Relaxed structures from a DFT study of InCl3 adsorbed on bare cubic TaN(100), distorted

They can include metastable forms and reference structures, such as a clean host or a free molecule. Learned potentials proposed many of the starting structures, and made any amorphous part.

A slab (Cl3InN48Ta48), relaxed in vdW-DF2 with the first 32 atoms held:
100
Lattice="12.7711 0 0 0 12.7711 0 0 0 26.7592" pbc="T T F"
N 0 0 5.146
N 3.193 0 5.146
N 6.385 0 5.146
N 9.578 0 5.146
Ta 1.596 1.596 5.146
Ta 4.789 1.596 5.146
Ta 7.981 1.596 5.146
Ta 11.175 1.596 5.146
N 0 3.193 5.146
N 3.193 3.193 5.146
N 6.385 3.193 5.146
N 9.578 3.193 5.146
Ta 1.596 4.789 5.146
Ta 4.789 4.789 5.146
Ta 7.981 4.789 5.146
Ta 11.175 4.789 5.146
N 0 6.385 5.146
N 3.193 6.385 5.146
N 6.385 6.385 5.146
N 9.578 6.385 5.146
Ta 1.596 7.981 5.146
Ta 4.789 7.981 5.146
Ta 7.981 7.981 5.146
Ta 11.175 7.981 5.146
N 0 9.578 5.146
N 3.193 9.578 5.146
N 6.385 9.578 5.146
N 9.578 9.578 5.146
Ta 1.596 11.175 5.146
Ta 4.789 11.175 5.146
Ta 7.981 11.175 5.146
Ta 11.175 11.175 5.146
N 4.733 1.389 7.314
N 8.033 1.71 7.344
N 1.68 1.8 7.323
Ta 9.615 3.388 7.343
N 1.666 4.634 7.344
N 7.827 4.699 7.285
N 4.801 4.977 7.33
N 4.806 7.744 7.296
N 11.145 7.89 7.338
N 8.019 8.027 7.321
N 1.669 8.184 7.324
Ta 9.647 9.701 7.324
N 1.665 11.007 7.332
N 4.752 11.326 7.34
Ta 9.521 12.659 7.33
Ta 0.193 0.037 7.404
Ta 2.955 0.011 7.373
N 11.129 1.54 7.354
Ta 3.448 3.196 7.36
Ta 6.193 3.177 7.4
N 11.306 4.928 7.401
Ta 9.519 6.225 7.374
Ta 0.205 6.417 7.395
Ta 3.001 6.402 7.373
Ta 3.46 9.533 7.367
Ta 6.213 9.516 7.417
N 7.903 11.026 7.386
N 11.262 11.332 7.398
Ta 12.758 3.207 7.52
Ta 12.741 9.597 7.503
Ta 6.446 12.762 7.505
Ta 6.474 6.399 7.667
Ta 4.941 1.466 9.542
Ta 7.837 1.451 9.534
Ta 11.325 1.765 9.538
Ta 1.445 8.111 9.544
Ta 11.33 8.123 9.526
Ta 1.469 11.072 9.547
Ta 4.947 11.32 9.548
N 9.555 0.017 9.597
Ta 1.463 1.723 9.551
N 3.229 3.183 9.612
N 9.642 3.2 9.581
Ta 1.49 4.689 9.553
Ta 11.383 4.668 9.586
Ta 4.923 4.778 9.604
N 3.185 6.378 9.556
N 9.679 6.429 9.58
N 3.196 9.611 9.56
N 9.636 9.599 9.566
Ta 11.341 11.03 9.576
Ta 7.843 11.348 9.578
N 3.188 12.767 9.594
Ta 8.03 4.898 9.67
Ta 7.916 7.891 9.734
Ta 4.867 7.962 9.655
N 6.436 9.627 9.714
N 12.739 0.021 9.779
N 6.41 3.164 9.75
N 0.013 6.397 9.79
N 6.339 6.335 10.013
N 6.38 0.012 10.318
N 0.052 3.19 10.308
N 0.033 9.589 10.291
Cl 8.263 4.622 12.141
Cl 4.544 8.148 12.13
Cl 8.193 8.138 12.124
In 5.403 5.335 12.9
